Relaxed crystal structures

H2O (C2221), relaxed in HSE06+D3:
{"group": "C222_1", "cell": {"a": 4.384, "b": 7.105, "c": 6.573}, "sites": [["H", "4a", -0.0146, 0, 0], ["H", "4b", 0, 0.1575, 0.25], ["H", "8c", 0.1927, 0.2243, 0.4786], ["O", "8c", -0.0092, 0.157, 0.0675]]}

HBO (Pmmn), relaxed in HSE06+D3:
{"group": "Pmmn", "origin": 2, "cell": {"a": 2.351, "b": 5.684, "c": 4.661}, "sites": [["B", "2a", 0.25, 0.25, 0.2373], ["H", "2a", 0.25, 0.25, 0.4932], ["O", "2b", 0.25, 0.75, -0.0885]]}

BONH2 (P21/m), relaxed in HSE06+D3:
{"group": "P2_1/m", "cell": {"a": 2.54, "b": 6.474, "c": 5.435, "beta": 99.56}, "sites": [["B", "2e", -0.226, 0.25, 0.0625], ["N", "2e", 0.2299, 0.25, -0.0616], ["H", "2e", 0.1615, 0.25, -0.2494], ["O", "2e", -0.125, 0.25, 0.3208], ["H", "2e", -0.4645, 0.25, 0.3821]]}

BONH2 (P212121), relaxed in HSE06+D3:
{"group": "P2_12_12_1", "cell": {"a": 3.876, "b": 10.489, "c": 4.527}, "sites": [["B", "4a", 0.3144, 0.0546, 0.0391], ["N", "4a", 0.3263, 0.0421, 0.3527], ["H", "4a", 0.4194, 0.1173, 0.4673], ["O", "4a", 0.4282, 0.1662, -0.0945], ["H", "4a", 0.5912, 0.2166, 0.0195]]}

BONH2 (P21), relaxed in HSE06+D3:
{"group": "P2_1", "cell": {"a": 2.538, "b": 9.024, "c": 3.748, "beta": 105.59}, "sites": [["B", "2a", -0.0921, 0, 0.205], ["N", "2a", 0.3804, -0.0683, 0.1358], ["H", "2a", 0.3307, -0.1699, 0.0185], ["O", "2a", -0.0512, 0.1425, 0.3477], ["H", "2a", -0.6732, 0.1765, 0.4071]]}

BONH2 (P-1), relaxed in HSE06+D3:
{"group": "P-1", "cell": {"a": 2.539, "b": 7.005, "c": 5.232, "alpha": 65.66, "beta": 100.52, "gamma": 90.13}, "sites": [["B", "2i", -0.0599, 0.2608, -0.0654], ["N", "2i", 0.3872, 0.2902, -0.2069], ["H", "2i", 0.3074, 0.3265, -0.4184], ["O", "2i", 0.0629, 0.2004, 0.2269], ["H", "2i", -0.2644, 0.1722, 0.3045]]}

BONH2 (P21/c), relaxed in HSE06+D3:
{"group": "P2_1/c", "cell": {"a": 2.539, "b": 7.013, "c": 9.538, "beta": 101.02}, "sites": [["B", "4e", -0.061, 0.1293, 0.2124], ["N", "4e", 0.3883, 0.1394, 0.1416], ["H", "4e", 0.3112, 0.1641, 0.0355], ["O", "4e", 0.0577, 0.1062, 0.359], ["H", "4e", -0.2716, 0.0882, 0.3958]]}

B2O3NH3 (P21), relaxed in HSE06+D3:
{"group": "P2_1", "cell": {"a": 4.934, "b": 9.148, "c": 3.672, "beta": 104.78}, "sites": [["B", "2a", -0.0359, 0.0055, 0.2077], ["B", "2a", 0.4779, 0, 0.238], ["N", "2a", 0.2065, -0.0667, 0.1487], ["H", "2a", 0.1816, -0.1673, 0.0317], ["O", "2a", 0.7082, -0.0636, 0.1528], ["O", "2a", -0.019, 0.1496, 0.3189], ["O", "2a", 0.4996, 0.132, 0.4211], ["H", "2a", 0.1768, 0.1824, 0.3842], ["H", "2a", 0.6817, 0.1766, 0.4386]]}

B4O5N3H7 (P21), relaxed in HSE06+D3:
{"group": "P2_1", "cell": {"a": 10.016, "b": 9.15, "c": 3.71, "beta": 106.24}, "sites": [["B", "2a", -0.0229, 0.0032, 0.2151], ["B", "2a", 0.229, -0.0049, 0.2211], ["B", "2a", 0.4802, -0.0021, 0.2066], ["B", "2a", 0.7343, 0.002, 0.2222], ["N", "2a", 0.0933, -0.0705, 0.1489], ["N", "2a", 0.3479, -0.0723, 0.1457], ["N", "2a", 0.6022, -0.0682, 0.1444], ["O", "2a", 0.8487, -0.0631, 0.1526], ["H", "2a", 0.0764, -0.1711, 0.0335], ["H", "2a", 0.3352, -0.1724, 0.0273], ["H", "2a", 0.594, -0.1697, 0.0337], ["O", "2a", -0.0103, 0.1455, 0.3405], ["O", "2a", 0.2409, 0.1324, 0.3771], ["O", "2a", 0.4879, 0.1407, 0.3343], ["O", "2a", 0.7436, 0.141, 0.3723], ["H", "2a", 0.0873, 0.1772, 0.3953], ["H", "2a", 0.3333, 0.1726, 0.4098], ["H", "2a", 0.5832, 0.1762, 0.3975], ["H", "2a", 0.8382, 0.1786, 0.4172]]}

CH3BO2N2 (P21), relaxed in HSE06+D3:
{"group": "P2_1", "cell": {"a": 4.918, "b": 8.874, "c": 3.595, "beta": 108.89}, "sites": [["B", "2a", -0.0652, 0.003, 0.1825], ["C", "2a", 0.4308, 0.0029, 0.1683], ["N", "2a", 0.1783, -0.0726, 0.1123], ["N", "2a", 0.6576, -0.0703, 0.1096], ["H", "2a", 0.1683, -0.181, 0.0172], ["H", "2a", 0.6203, -0.1777, 0.0077], ["O", "2a", -0.0264, 0.145, 0.3234], ["O", "2a", 0.4548, 0.1368, 0.2738], ["H", "2a", 0.1771, 0.1679, 0.3483]]}

BONH2 (P21/c), relaxed in HSE06+D3:
{"group": "P2_1/c", "cell": {"a": 2.539, "b": 9.374, "c": 7.021, "beta": 91.62}, "sites": [["B", "4e", -0.1669, 0.2133, 0.37], ["N", "4e", 0.3321, 0.1426, 0.3598], ["H", "4e", 0.3296, 0.0366, 0.3354], ["O", "4e", -0.1781, 0.3597, 0.3931], ["H", "4e", 0.1791, 0.3964, 0.411]]}

B6O7N5H11 (P21), relaxed in HSE06+D3:
{"group": "P2_1", "cell": {"a": 15.09, "b": 9.107, "c": 3.725, "beta": 106.14}, "sites": [["B", "2a", -0.0159, 0.0053, 0.2193], ["B", "2a", 0.1509, -0.0025, 0.2183], ["B", "2a", 0.3173, -0.0015, 0.1984], ["B", "2a", 0.4856, -0.0017, 0.1997], ["B", "2a", 0.6545, -0.0012, 0.2118], ["B", "2a", 0.8233, 0.003, 0.232], ["N", "2a", 0.0608, -0.0682, 0.1482], ["N", "2a", 0.2291, -0.0707, 0.1394], ["N", "2a", 0.3968, -0.0698, 0.1307], ["N", "2a", 0.5659, -0.0699, 0.1378], ["N", "2a", 0.7356, -0.0674, 0.1521], ["O", "2a", 0.899, -0.0615, 0.1592], ["H", "2a", 0.0494, -0.1688, 0.0309], ["H", "2a", 0.2199, -0.1705, 0.0177], ["H", "2a", 0.3888, -0.1718, 0.0207], ["H", "2a", 0.5582, -0.1717, 0.0264], ["H", "2a", 0.73, -0.1684, 0.0359], ["O", "2a", -0.0073, 0.148, 0.3467], ["O", "2a", 0.1594, 0.1352, 0.3755], ["O", "2a", 0.3239, 0.1415, 0.3298], ["O", "2a", 0.4919, 0.1406, 0.3362], ["O", "2a", 0.6599, 0.1408, 0.3498], ["O", "2a", 0.8296, 0.1419, 0.3862], ["H", "2a", 0.0573, 0.1798, 0.4002], ["H", "2a", 0.2209, 0.1749, 0.4082], ["H", "2a", 0.3877, 0.1751, 0.3874], ["H", "2a", 0.5557, 0.1745, 0.3976], ["H", "2a", 0.7231, 0.1767, 0.4155], ["H", "2a", 0.8922, 0.1801, 0.4295]]}

B6O7N5H11 (P-1), relaxed in HSE06+D3:
{"group": "P-1", "cell": {"a": 15.092, "b": 6.971, "c": 5.28, "alpha": 65.2, "beta": 99.82, "gamma": 89.73}, "sites": [["B", "2i", -0.0111, 0.2663, -0.0501], ["B", "2i", 0.1557, 0.2724, -0.0636], ["B", "2i", 0.3234, 0.2683, -0.0682], ["B", "2i", 0.4915, 0.2621, -0.0686], ["B", "2i", 0.6598, 0.256, -0.0644], ["B", "2i", 0.8279, 0.2474, -0.05], ["N", "2i", 0.0626, 0.2933, -0.1959], ["N", "2i", 0.2306, 0.3003, -0.2064], ["N", "2i", 0.3989, 0.2937, -0.209], ["N", "2i", 0.5675, 0.2879, -0.2074], ["N", "2i", 0.7368, 0.2827, -0.2], ["O", "2i", 0.9006, 0.2849, -0.187], ["H", "2i", 0.0477, 0.329, -0.405], ["H", "2i", 0.2168, 0.339, -0.4164], ["H", "2i", 0.3861, 0.3289, -0.4181], ["H", "2i", 0.5552, 0.3237, -0.4167], ["H", "2i", 0.7266, 0.3237, -0.4106], ["O", "2i", 0.0095, 0.2208, 0.2343], ["O", "2i", 0.1767, 0.2177, 0.2247], ["O", "2i", 0.3438, 0.2084, 0.2213], ["O", "2i", 0.511, 0.203, 0.2207], ["O", "2i", 0.6784, 0.1963, 0.2249], ["O", "2i", 0.8459, 0.1747, 0.2395], ["H", "2i", -0.0452, 0.1891, 0.316], ["H", "2i", 0.1225, 0.1877, 0.3072], ["H", "2i", 0.2885, 0.1844, 0.2989], ["H", "2i", 0.4554, 0.1779, 0.2968], ["H", "2i", 0.6225, 0.1719, 0.2993], ["H", "2i", 0.7902, 0.1576, 0.3142]]}

B6O7N5H11 (P21), relaxed in HSE06+D3:
{"group": "P2_1", "cell": {"a": 15.09, "b": 9.131, "c": 7.035, "beta": 149.63}, "sites": [["B", "2a", 0.0573, 0.0053, 0.2194], ["B", "2a", 0.226, -0.0031, 0.224], ["B", "2a", 0.3848, -0.0016, 0.2017], ["B", "2a", 0.5573, -0.0038, 0.2125], ["B", "2a", 0.7274, -0.0013, 0.2177], ["B", "2a", 0.8965, 0.0057, 0.2216], ["N", "2a", 0.1146, -0.0693, 0.1588], ["N", "2a", 0.2755, -0.0701, 0.1394], ["N", "2a", 0.4425, -0.0705, 0.1361], ["N", "2a", 0.6157, -0.071, 0.1475], ["N", "2a", 0.7858, -0.0663, 0.1509], ["O", "2a", 0.9544, -0.0617, 0.1652], ["H", "2a", 0.0664, -0.1707, 0.0469], ["H", "2a", 0.2286, -0.1711, 0.0246], ["H", "2a", 0.3976, -0.1723, 0.0257], ["H", "2a", 0.5699, -0.1722, 0.0334], ["H", "2a", 0.7418, -0.1674, 0.0363], ["O", "2a", 0.1031, 0.1495, 0.3328], ["O", "2a", 0.286, 0.1353, 0.3782], ["O", "2a", 0.4343, 0.1415, 0.3304], ["O", "2a", 0.614, 0.1363, 0.3614], ["O", "2a", 0.7802, 0.1396, 0.3602], ["O", "2a", 0.9438, 0.148, 0.3504], ["H", "2a", 0.1825, 0.1818, 0.3778], ["H", "2a", 0.3563, 0.1752, 0.4057], ["H", "2a", 0.5185, 0.1746, 0.3914], ["H", "2a", 0.6947, 0.1715, 0.4132], ["H", "2a", 0.8656, 0.1767, 0.4273], ["H", "2a", 0.0252, 0.1849, 0.4054]]}
